Relaxed surfaces of Co2Pd4P (P4/mmm)

Miller indices refer to the conventional cell with roughly a = 3.9 Å, c = 6.6 Å. A slab's termination, or an adsorbate's site, needn't be the most stable one. Unless it was free, the lattice is the bulk crystal's, which may come from another functional.

A (001) slab (8 Co, 4 P and 16 Pd atoms), relaxed in r2SCAN:
28
Lattice="5.4764 0 0 0 5.4764 0 0 0 27.4943" pbc="T T F"
P 5.466 5.474 7.458
Pd 1.387 1.387 8.643
Pd 4.077 1.395 8.643
Pd 1.379 4.077 8.644
Pd 4.069 4.085 8.643
Co 5.465 2.736 10.424
Co 2.727 5.474 10.424
Co 5.467 5.474 10.411
Co 2.729 2.735 10.455
Pd 1.361 1.356 12.295
Pd 4.108 1.368 12.296
Pd 1.348 4.103 12.295
Pd 4.096 4.116 12.296
P 2.728 2.736 13.732
P 5.466 5.473 13.739
Pd 1.37 1.365 15.176
Pd 4.1 1.378 15.176
Pd 1.357 4.094 15.176
Pd 4.086 4.107 15.176
Co 5.466 2.736 17.048
Co 2.727 5.474 17.047
Co 5.467 5.474 17.017
Co 2.728 2.736 17.059
Pd 1.339 1.339 18.829
Pd 4.125 1.346 18.828
Pd 1.331 4.125 18.829
Pd 4.118 4.132 18.828
P 2.728 2.736 20.014

A (001) slab (4 Co, 2 P and 8 Pd atoms, net moment 0.6 μB), relaxed in r2SCAN with the first 7 atoms held:
14
Lattice="3.8724 0 0 0 3.8724 0 0 0 26.0568" pbc="T T F"
Co 0 0 10.444
Co 1.936 1.936 10.444
Pd 1.936 0 12.31
Pd 0 1.936 12.31
P 0 0 13.747
Pd 1.936 0 15.185
Pd 0 1.936 15.185
P 0 0 7.287
Pd 1.936 0 8.568
Pd 0 1.936 8.568
Co 0 0 17.1
Co 1.936 1.936 17.074
Pd 1.936 0 18.784
Pd 0 1.936 18.784

A (112) slab (20 Co, 10 P and 40 Pd atoms), relaxed in r2SCAN:
70
Lattice="5.4764 0 0 0 17.1633 0 0 0 22.9862" pbc="T T F"
Pd 1.381 6.396 7.245
Pd 4.096 6.396 7.245
Pd 1.381 14.978 7.245
Pd 4.096 14.978 7.245
P 2.738 4.349 7.253
P 2.738 12.931 7.253
Co 2.738 0.008 7.362
Pd 1.393 2.33 7.418
Pd 4.083 2.33 7.418
Co 0 8.573 7.382
Co 2.738 8.59 7.362
Pd 1.393 10.912 7.418
Pd 4.083 10.912 7.418
Co 0 17.155 7.382
Pd 1.365 4.515 9.221
Pd 4.112 4.515 9.221
Pd 1.365 13.097 9.221
Pd 4.112 13.097 9.221
P 0 2.553 9.294
P 0 11.135 9.294
Co 0 6.822 9.428
Co 0 15.404 9.428
Pd 1.37 0.555 9.546
Pd 4.106 0.555 9.546
Co 2.738 6.792 9.456
Pd 1.37 9.136 9.546
Pd 4.106 9.136 9.546
Co 2.738 15.373 9.456
Pd 1.363 2.78 11.319
Pd 4.113 2.78 11.319
Pd 1.363 11.362 11.319
Pd 4.113 11.362 11.319
P 2.738 0.796 11.493
Co 0 5.087 11.493
Co 2.738 5.087 11.493
P 2.738 9.378 11.493
Co 0 13.669 11.493
Co 2.738 13.669 11.493
Pd 1.363 7.394 11.667
Pd 4.113 7.394 11.667
Pd 1.363 15.975 11.667
Pd 4.113 15.975 11.667
Pd 1.37 1.037 13.44
Pd 4.106 1.037 13.44
Pd 1.37 9.619 13.44
Pd 4.106 9.619 13.44
Co 2.738 3.382 13.531
Co 2.738 11.964 13.531
Co 0 3.352 13.558
Co 0 11.933 13.558
P 0 7.621 13.692
P 0 16.202 13.692
Pd 1.365 5.659 13.766
Pd 4.112 5.659 13.766
Pd 1.365 14.24 13.766
Pd 4.112 14.24 13.766
Co 0 1.601 15.605
Co 2.738 1.584 15.624
Pd 1.393 7.844 15.568
Pd 4.083 7.844 15.568
Co 0 10.183 15.605
Co 2.738 10.166 15.624
Pd 1.393 16.425 15.568
Pd 4.083 16.425 15.568
Pd 1.381 3.778 15.742
Pd 4.096 3.778 15.742
P 2.738 5.825 15.733
Pd 1.381 12.359 15.742
Pd 4.096 12.359 15.742
P 2.738 14.406 15.733

A (113) slab (24 Co, 12 P and 48 Pd atoms, net moment 1.4 μB), relaxed in r2SCAN:
84
Lattice="5.4764 0 0 0 21.084 0 0 0 24.5769" pbc="T T F"
P 0 2.736 7.311
Pd 1.375 14.785 7.577
Pd 4.101 14.785 7.577
Pd 1.386 4.51 7.808
Pd 4.09 4.51 7.808
Co 2.738 6.686 7.906
Co 0 6.665 7.984
Co 0 16.814 8.15
Co 2.738 16.81 8.155
Pd 1.389 19.043 8.591
Pd 4.087 19.043 8.591
Pd 1.353 8.765 8.703
Pd 4.123 8.765 8.703
P 2.738 20.982 8.79
Pd 1.387 1.852 8.965
Pd 4.089 1.852 8.965
P 0 10.648 9.003
Pd 1.389 12.484 9.042
Pd 4.087 12.484 9.042
Co 0 14.664 9.767
Co 2.738 14.657 9.761
Co 0 3.901 9.9
Co 2.738 3.948 9.908
Pd 1.386 6.302 10.209
Pd 4.091 6.302 10.209
Pd 1.372 16.903 10.379
Pd 4.104 16.903 10.379
P 2.738 8.379 10.525
P 0 18.91 10.476
Pd 1.37 20.878 10.779
Pd 4.106 20.878 10.779
Pd 1.388 10.456 10.976
Pd 4.089 10.456 10.976
Co 0 12.683 11.28
Co 2.738 12.703 11.315
Co 2.738 1.968 11.44
Co 0 1.964 11.457
Pd 1.374 4.212 12.1
Pd 4.102 4.212 12.1
Pd 1.368 14.831 12.127
Pd 4.109 14.831 12.127
P 0 6.164 12.181
P 2.738 16.801 12.396
Pd 1.37 8.134 12.45
Pd 4.106 8.134 12.45
Pd 1.364 18.753 12.477
Pd 4.112 18.753 12.477
Co 0 20.997 13.137
Co 2.738 21.001 13.12
Co 0 10.262 13.262
Co 2.738 10.282 13.296
Pd 1.351 12.509 13.601
Pd 4.126 12.509 13.601
Pd 1.368 2.087 13.798
Pd 4.108 2.087 13.798
P 2.738 4.055 14.101
P 0 14.586 14.051
Pd 1.366 6.062 14.198
Pd 4.11 6.062 14.198
Pd 1.352 16.663 14.368
Pd 4.124 16.663 14.368
Co 0 19.017 14.669
Co 2.738 19.064 14.677
Co 0 8.308 14.816
Co 2.738 8.301 14.81
Pd 1.349 10.481 15.535
Pd 4.127 10.481 15.535
Pd 1.351 0.029 15.611
Pd 4.125 0.029 15.611
P 2.738 12.317 15.574
P 0 1.983 15.787
Pd 1.385 14.199 15.873
Pd 4.091 14.199 15.873
Pd 1.349 3.922 15.986
Pd 4.127 3.922 15.986
Co 0 6.155 16.422
Co 2.738 6.15 16.427
Co 2.738 16.3 16.593
Co 0 16.279 16.671
Pd 1.352 18.455 16.769
Pd 4.125 18.455 16.769
Pd 1.363 8.18 17
Pd 4.113 8.18 17
P 2.738 20.229 17.266

A (100) slab (12 Co, 6 P and 24 Pd atoms), relaxed in r2SCAN with the first 14 atoms held:
42
Lattice="3.8724 0 0 0 13.2143 0 0 0 23.961" pbc="T T F"
Co 1.936 0 11.012
Pd 0 1.866 11.012
Pd 0 4.741 11.012
Co 1.936 6.607 11.012
Pd 0 8.473 11.012
Pd 0 11.348 11.012
Co 0 0 12.949
Pd 1.936 1.866 12.949
P 0 3.304 12.949
Pd 1.936 4.741 12.949
Co 0 6.607 12.949
Pd 1.936 8.473 12.949
P 0 9.911 12.949
Pd 1.936 11.348 12.949
Pd 0 1.657 7.16
Pd 0 4.95 7.16
Pd 0 8.264 7.16
Pd 0 11.557 7.16
Co 1.936 0 7.415
Co 1.936 6.607 7.415
P 0 3.304 8.862
P 0 9.911 8.862
Pd 1.936 1.916 9.102
Pd 1.936 4.691 9.102
Pd 1.936 8.523 9.102
Pd 1.936 11.299 9.102
Co 0 0 9.172
Co 0 6.607 9.172
Co 1.936 0 14.914
Pd 0 1.896 14.891
Pd 0 4.711 14.891
Co 1.936 6.607 14.914
Pd 0 8.503 14.891
Pd 0 11.318 14.891
Co 0 0 16.6
Co 0 6.607 16.6
Pd 1.936 1.91 16.853
P 0 3.304 16.88
Pd 1.936 4.697 16.853
Pd 1.936 8.517 16.853
P 0 9.911 16.88
Pd 1.936 11.305 16.853
